Relaxed structures from a DFT study of SiHMe3 adsorbed on Si(100)-(2×1), with one NH2 and one H on each dimer, and every NH2 on the same side of the row

They can include metastable forms and reference structures, such as a clean host or a free molecule. Learned potentials proposed many of the starting structures, and made any amorphous part.

A slab (C3H38N4Si57), relaxed in r2SCAN+rVV10 with the first 32 atoms held:
102
Lattice="10.8715 0 0 0 10.8715 0 0 0 32" pbc="T T F"
H 0.806 0.806 5.006
H 6.239 0.804 5
H 1.912 1.912 5.006
H 7.35 1.914 5
H 3.524 3.524 5.006
H 8.957 3.522 5
H 4.63 4.63 5.006
H 10.068 4.632 5
H 0.804 6.239 5
H 6.242 6.242 5.006
H 7.348 7.348 5.006
H 1.914 7.35 5
H 3.522 8.957 5
H 8.959 8.959 5.006
H 4.632 10.068 5
H 10.066 10.066 5.006
Si 0 0 5.928
Si 5.436 0 5.928
Si 2.718 2.718 5.928
Si 8.154 2.718 5.928
Si 0 5.436 5.928
Si 5.436 5.436 5.928
Si 2.718 8.154 5.928
Si 8.154 8.154 5.928
Si 4.077 1.359 7.287
Si 9.513 1.359 7.287
Si 1.359 4.077 7.287
Si 6.795 4.077 7.287
Si 4.077 6.795 7.287
Si 9.513 6.795 7.287
Si 1.359 9.513 7.287
Si 6.795 9.513 7.287
Si 8.133 0.023 8.645
Si 5.459 2.696 8.643
Si 10.848 2.739 8.645
Si 8.176 5.412 8.643
Si 2.694 5.462 8.643
Si 0.023 8.132 8.644
Si 5.411 8.177 8.643
Si 2.739 10.85 8.644
Si 1.357 1.357 9.924
Si 4.078 4.081 9.916
Si 6.792 6.794 9.916
Si 9.516 9.515 9.923
Si 6.797 1.361 10.081
Si 9.511 4.075 10.082
Si 1.359 6.797 10.083
Si 4.073 9.512 10.082
Si 2.72 2.722 11.23
Si 5.439 5.433 11.239
Si 8.154 8.151 11.23
Si 0.007 10.865 11.251
Si 8.161 2.711 11.485
Si 0.005 5.428 11.478
Si 2.723 8.148 11.486
Si 5.441 10.867 11.473
Si 9.605 1.294 12.74
Si 4.012 1.436 12.707
Si 1.451 4.015 12.727
Si 6.724 4.145 12.727
Si 4.169 6.73 12.731
Si 9.44 6.862 12.712
Si 6.883 9.448 12.72
Si 1.295 9.576 12.745
Si 2.226 0.517 13.929
Si 4.923 3.226 13.937
Si 7.647 5.944 13.935
Si 10.351 8.653 13.935
Si 0.529 2.238 13.974
Si 3.235 4.959 13.974
Si 5.961 7.673 13.968
Si 8.665 10.385 13.969
H 2.659 0.174 15.318
H 5.3 2.836 15.334
H 8.031 5.571 15.335
H 10.696 8.24 15.331
N 0.233 2.731 15.623
N 2.909 5.459 15.609
N 5.658 8.164 15.617
N 8.326 10.857 15.614
H 7.887 0.889 15.736
H 10.585 3.592 15.741
H 2.507 6.382 15.726
H 5.062 8.977 15.723
H 2.391 8.576 16.078
H 10.713 2.025 16.234
H 2.409 4.797 16.19
H 5.294 7.433 16.217
H 7.827 10.171 16.17
H 10.83 10.145 16.948
H 1.309 0.363 17.293
Si 2.045 8.88 17.503
C 0.83 10.299 17.588
H 0.43 6.999 17.711
H 4.09 10.229 17.928
H 2.038 6.514 18.267
C 1.314 7.332 18.261
H 4.357 8.543 18.384
C 3.625 9.354 18.389
H 0.472 10.418 18.615
H 1.011 7.515 19.295
H 3.419 9.605 19.433

A slab (C3H38N4Si57), relaxed in r2SCAN+rVV10 with the first 32 atoms held:
102
Lattice="10.8715 0 0 0 10.8715 0 0 0 32" pbc="T T F"
H 0.806 0.806 5.006
H 6.239 0.804 5
H 1.912 1.912 5.006
H 7.35 1.914 5
H 3.524 3.524 5.006
H 8.957 3.522 5
H 4.63 4.63 5.006
H 10.068 4.632 5
H 0.804 6.239 5
H 6.242 6.242 5.006
H 7.348 7.348 5.006
H 1.914 7.35 5
H 3.522 8.957 5
H 8.959 8.959 5.006
H 4.632 10.068 5
H 10.066 10.066 5.006
Si 0 0 5.928
Si 5.436 0 5.928
Si 2.718 2.718 5.928
Si 8.154 2.718 5.928
Si 0 5.436 5.928
Si 5.436 5.436 5.928
Si 2.718 8.154 5.928
Si 8.154 8.154 5.928
Si 4.077 1.359 7.287
Si 9.513 1.359 7.287
Si 1.359 4.077 7.287
Si 6.795 4.077 7.287
Si 4.077 6.795 7.287
Si 9.513 6.795 7.287
Si 1.359 9.513 7.287
Si 6.795 9.513 7.287
Si 8.129 0.023 8.643
Si 5.456 2.695 8.643
Si 10.851 2.741 8.645
Si 8.178 5.414 8.644
Si 2.695 5.457 8.644
Si 0.022 8.13 8.643
Si 5.413 8.179 8.643
Si 2.741 10.85 8.645
Si 1.363 1.362 9.924
Si 4.074 4.074 9.922
Si 6.796 6.799 9.917
Si 9.509 9.511 9.916
Si 6.79 1.357 10.081
Si 9.516 4.078 10.082
Si 1.357 6.793 10.081
Si 4.077 9.514 10.084
Si 5.438 5.437 11.228
Si 8.156 8.152 11.242
Si 10.87 10.868 11.229
Si 2.725 2.712 11.253
Si 8.159 2.711 11.472
Si 0.009 5.429 11.487
Si 2.722 8.145 11.477
Si 5.441 10.864 11.488
Si 9.599 1.293 12.719
Si 4.012 1.421 12.745
Si 1.453 4.013 12.743
Si 6.729 4.151 12.706
Si 4.169 6.729 12.724
Si 9.443 6.863 12.728
Si 6.886 9.447 12.737
Si 1.285 9.579 12.711
Si 2.193 0.501 13.93
Si 4.946 3.228 13.93
Si 7.641 5.94 13.935
Si 10.365 8.663 13.937
Si 0.509 2.232 13.967
Si 3.253 4.952 13.977
Si 5.952 7.669 13.973
Si 8.678 10.392 13.971
H 2.529 0.097 15.331
H 5.377 2.881 15.319
H 8.019 5.549 15.332
H 10.754 8.29 15.336
N 8.382 0.015 15.621
N 0.176 2.699 15.615
N 2.973 5.446 15.629
N 5.616 8.151 15.612
H 7.785 0.827 15.729
H 10.611 3.602 15.743
H 5.204 9.068 15.733
H 2.429 6.29 15.756
H 5.074 0.337 16.106
H 10.55 2.011 16.17
H 5.11 7.477 16.175
H 8.024 10.157 16.229
H 2.619 4.73 16.253
H 2.722 2.061 16.933
H 4.156 3.004 17.367
Si 4.647 0.579 17.521
H 2.844 9.731 17.483
C 3.577 2.11 17.612
H 4.342 9.062 18.146
C 3.704 9.948 18.121
H 6.8 1.644 18.166
C 6.194 0.818 18.547
H 3.188 2.233 18.627
H 6.818 10.793 18.552
H 3.33 10.115 19.135
H 5.941 1.047 19.585

A slab (C3H38N4Si57), relaxed in r2SCAN+rVV10 with the first 32 atoms held:
102
Lattice="10.8715 0 0 0 10.8715 0 0 0 32" pbc="T T F"
H 0.806 0.806 5.006
H 6.239 0.804 5
H 1.912 1.912 5.006
H 7.35 1.914 5
H 3.524 3.524 5.006
H 8.957 3.522 5
H 4.63 4.63 5.006
H 10.068 4.632 5
H 0.804 6.239 5
H 6.242 6.242 5.006
H 7.348 7.348 5.006
H 1.914 7.35 5
H 3.522 8.957 5
H 8.959 8.959 5.006
H 4.632 10.068 5
H 10.066 10.066 5.006
Si 0 0 5.928
Si 5.436 0 5.928
Si 2.718 2.718 5.928
Si 8.154 2.718 5.928
Si 0 5.436 5.928
Si 5.436 5.436 5.928
Si 2.718 8.154 5.928
Si 8.154 8.154 5.928
Si 4.077 1.359 7.287
Si 9.513 1.359 7.287
Si 1.359 4.077 7.287
Si 6.795 4.077 7.287
Si 4.077 6.795 7.287
Si 9.513 6.795 7.287
Si 1.359 9.513 7.287
Si 6.795 9.513 7.287
Si 8.133 0.024 8.645
Si 5.459 2.696 8.643
Si 10.848 2.739 8.645
Si 8.176 5.412 8.643
Si 2.695 5.462 8.643
Si 0.023 8.132 8.645
Si 5.411 8.177 8.643
Si 2.739 10.85 8.644
Si 1.357 1.357 9.923
Si 4.078 4.081 9.916
Si 6.792 6.794 9.916
Si 9.516 9.515 9.924
Si 6.798 1.361 10.081
Si 9.511 4.075 10.082
Si 1.359 6.796 10.083
Si 4.073 9.512 10.081
Si 2.72 2.721 11.229
Si 5.439 5.434 11.24
Si 8.153 8.151 11.229
Si 0.007 10.866 11.252
Si 8.162 2.711 11.486
Si 0.005 5.428 11.477
Si 2.723 8.147 11.486
Si 5.441 10.866 11.472
Si 9.606 1.296 12.742
Si 4.012 1.435 12.706
Si 1.451 4.013 12.726
Si 6.725 4.145 12.728
Si 4.169 6.73 12.733
Si 9.439 6.862 12.712
Si 6.882 9.448 12.72
Si 1.295 9.576 12.743
Si 2.227 0.514 13.929
Si 4.923 3.224 13.936
Si 7.646 5.945 13.936
Si 10.35 8.654 13.931
Si 0.534 2.236 13.977
Si 3.235 4.956 13.972
Si 5.959 7.675 13.97
Si 8.665 10.385 13.968
H 2.659 0.167 15.318
H 5.3 2.835 15.333
H 8.032 5.572 15.336
H 10.692 8.246 15.329
N 0.249 2.73 15.627
N 2.905 5.449 15.609
N 5.657 8.169 15.618
N 8.332 10.851 15.616
H 7.892 0.882 15.743
H 2.493 6.367 15.727
H 5.06 8.982 15.721
H 10.582 3.578 15.751
H 2.37 8.538 16.096
H 10.757 2.016 16.248
H 2.405 4.779 16.182
H 5.295 7.44 16.222
H 7.838 10.163 16.172
H 10.865 10.217 16.918
H 1.396 0.335 17.347
H 0.22 7.027 17.55
Si 1.965 8.801 17.514
C 0.847 10.296 17.596
H 4.076 9.975 18.107
H 1.753 6.415 18.185
C 1.087 7.28 18.163
H 4.194 8.255 18.489
C 3.525 9.117 18.501
H 0.454 10.411 18.611
H 0.733 7.449 19.183
H 3.284 9.334 19.545

A slab (C3H38N4Si57), relaxed in r2SCAN+rVV10 with the first 32 atoms held:
102
Lattice="10.8715 0 0 0 10.8715 0 0 0 32" pbc="T T F"
H 0.806 0.806 5.006
H 6.239 0.804 5
H 1.912 1.912 5.006
H 7.35 1.914 5
H 3.524 3.524 5.006
H 8.957 3.522 5
H 4.63 4.63 5.006
H 10.068 4.632 5
H 0.804 6.239 5
H 6.242 6.242 5.006
H 7.348 7.348 5.006
H 1.914 7.35 5
H 3.522 8.957 5
H 8.959 8.959 5.006
H 4.632 10.068 5
H 10.066 10.066 5.006
Si 0 0 5.928
Si 5.436 0 5.928
Si 2.718 2.718 5.928
Si 8.154 2.718 5.928
Si 0 5.436 5.928
Si 5.436 5.436 5.928
Si 2.718 8.154 5.928
Si 8.154 8.154 5.928
Si 4.077 1.359 7.287
Si 9.513 1.359 7.287
Si 1.359 4.077 7.287
Si 6.795 4.077 7.287
Si 4.077 6.795 7.287
Si 9.513 6.795 7.287
Si 1.359 9.513 7.287
Si 6.795 9.513 7.287
Si 8.132 0.024 8.645
Si 5.46 2.696 8.643
Si 10.848 2.741 8.644
Si 8.175 5.412 8.643
Si 2.695 5.461 8.644
Si 0.023 8.134 8.644
Si 5.412 8.177 8.643
Si 2.738 10.849 8.643
Si 1.357 1.359 9.921
Si 4.08 4.08 9.918
Si 6.793 6.793 9.918
Si 9.516 9.517 9.923
Si 6.796 1.361 10.083
Si 9.511 4.076 10.082
Si 1.359 6.798 10.083
Si 4.074 9.512 10.081
Si 0.003 0.003 11.249
Si 2.725 2.715 11.229
Si 5.438 5.435 11.242
Si 8.158 8.148 11.231
Si 8.161 2.713 11.486
Si 0.005 5.43 11.476
Si 2.723 8.149 11.486
Si 5.439 10.865 11.475
Si 9.603 1.3 12.747
Si 4.009 1.429 12.718
Si 1.454 4.013 12.714
Si 6.725 4.146 12.728
Si 4.167 6.73 12.737
Si 9.442 6.862 12.72
Si 6.884 9.445 12.714
Si 1.292 9.585 12.734
Si 2.215 0.516 13.942
Si 4.925 3.223 13.936
Si 7.646 5.944 13.94
Si 10.354 8.663 13.93
Si 0.53 2.251 13.977
Si 3.233 4.95 13.97
Si 5.96 7.676 13.969
Si 8.658 10.388 13.968
H 2.616 0.146 15.336
H 5.301 2.841 15.335
H 8.03 5.569 15.339
H 10.729 8.276 15.327
N 0.259 2.796 15.611
N 2.904 5.42 15.613
N 5.657 8.192 15.609
N 8.311 10.851 15.609
H 7.891 0.89 15.748
H 10.584 3.641 15.715
H 5.102 9.034 15.701
H 2.498 6.334 15.758
H 2.412 4.738 16.179
H 5.272 7.489 16.23
H 7.821 10.166 16.172
H 10.816 2.105 16.281
H 2.163 8.554 16.383
H 0 10.75 16.815
C 2.47 8.623 17.431
H 3.328 9.297 17.478
H 10.109 7.858 17.601
H 1.292 0.742 17.675
C 0.466 0.036 17.793
H 2.801 7.637 17.766
H 10.587 0.492 18.444
Si 1.068 9.28 18.488
C 10.536 8.049 18.588
H 0 7.095 19.001
H 9.735 8.424 19.229
H 1.599 9.506 19.864

A slab (H28N4Si56), relaxed in r2SCAN+rVV10 with the first 32 atoms held:
88
Lattice="10.8715 0 0 0 10.8715 0 0 0 28" pbc="T T F"
H 0.806 0.806 5.006
H 6.239 0.804 5
H 1.912 1.912 5.006
H 7.35 1.914 5
H 3.524 3.524 5.006
H 8.957 3.522 5
H 4.63 4.63 5.006
H 10.068 4.632 5
H 0.804 6.239 5
H 6.242 6.242 5.006
H 7.348 7.348 5.006
H 1.914 7.35 5
H 3.522 8.957 5
H 8.959 8.959 5.006
H 4.632 10.068 5
H 10.066 10.066 5.006
Si 0 0 5.928
Si 5.436 0 5.928
Si 2.718 2.718 5.928
Si 8.154 2.718 5.928
Si 0 5.436 5.928
Si 5.436 5.436 5.928
Si 2.718 8.154 5.928
Si 8.154 8.154 5.928
Si 4.077 1.359 7.287
Si 9.513 1.359 7.287
Si 1.359 4.077 7.287
Si 6.795 4.077 7.287
Si 4.077 6.795 7.287
Si 9.513 6.795 7.287
Si 1.359 9.513 7.287
Si 6.795 9.513 7.287
Si 8.131 0.024 8.644
Si 5.458 2.696 8.643
Si 10.849 2.741 8.644
Si 8.176 5.413 8.643
Si 2.695 5.459 8.644
Si 0.023 8.132 8.643
Si 5.413 8.177 8.644
Si 2.74 10.849 8.643
Si 1.359 1.359 9.92
Si 4.078 4.078 9.919
Si 6.795 6.795 9.919
Si 9.514 9.513 9.92
Si 6.794 1.36 10.082
Si 9.512 4.077 10.082
Si 1.358 6.795 10.082
Si 4.076 9.513 10.082
Si 2.722 2.715 11.237
Si 5.439 5.434 11.238
Si 8.158 8.151 11.237
Si 0.004 10.869 11.238
Si 8.159 2.712 11.481
Si 0.005 5.43 11.48
Si 2.723 8.148 11.481
Si 5.441 10.866 11.48
Si 9.605 1.296 12.729
Si 4.008 1.428 12.725
Si 1.452 4.013 12.727
Si 6.725 4.146 12.725
Si 4.169 6.731 12.729
Si 9.444 6.863 12.725
Si 6.888 9.449 12.726
Si 1.29 9.581 12.725
Si 2.21 0.507 13.937
Si 4.926 3.225 13.938
Si 7.645 5.943 13.937
Si 10.362 8.661 13.938
Si 0.524 2.238 13.97
Si 3.239 4.955 13.97
Si 5.959 7.674 13.97
Si 8.675 10.391 13.97
H 2.589 0.129 15.337
H 5.306 2.847 15.338
H 8.025 5.565 15.337
H 10.742 8.282 15.337
N 8.364 0.011 15.613
N 0.221 2.734 15.614
N 2.927 5.449 15.613
N 5.655 8.171 15.613
H 7.862 0.882 15.73
H 10.584 3.601 15.731
H 2.425 6.319 15.728
H 5.151 9.04 15.73
H 10.688 2.031 16.222
H 2.512 4.747 16.214
H 5.248 7.47 16.221
H 7.949 10.181 16.214
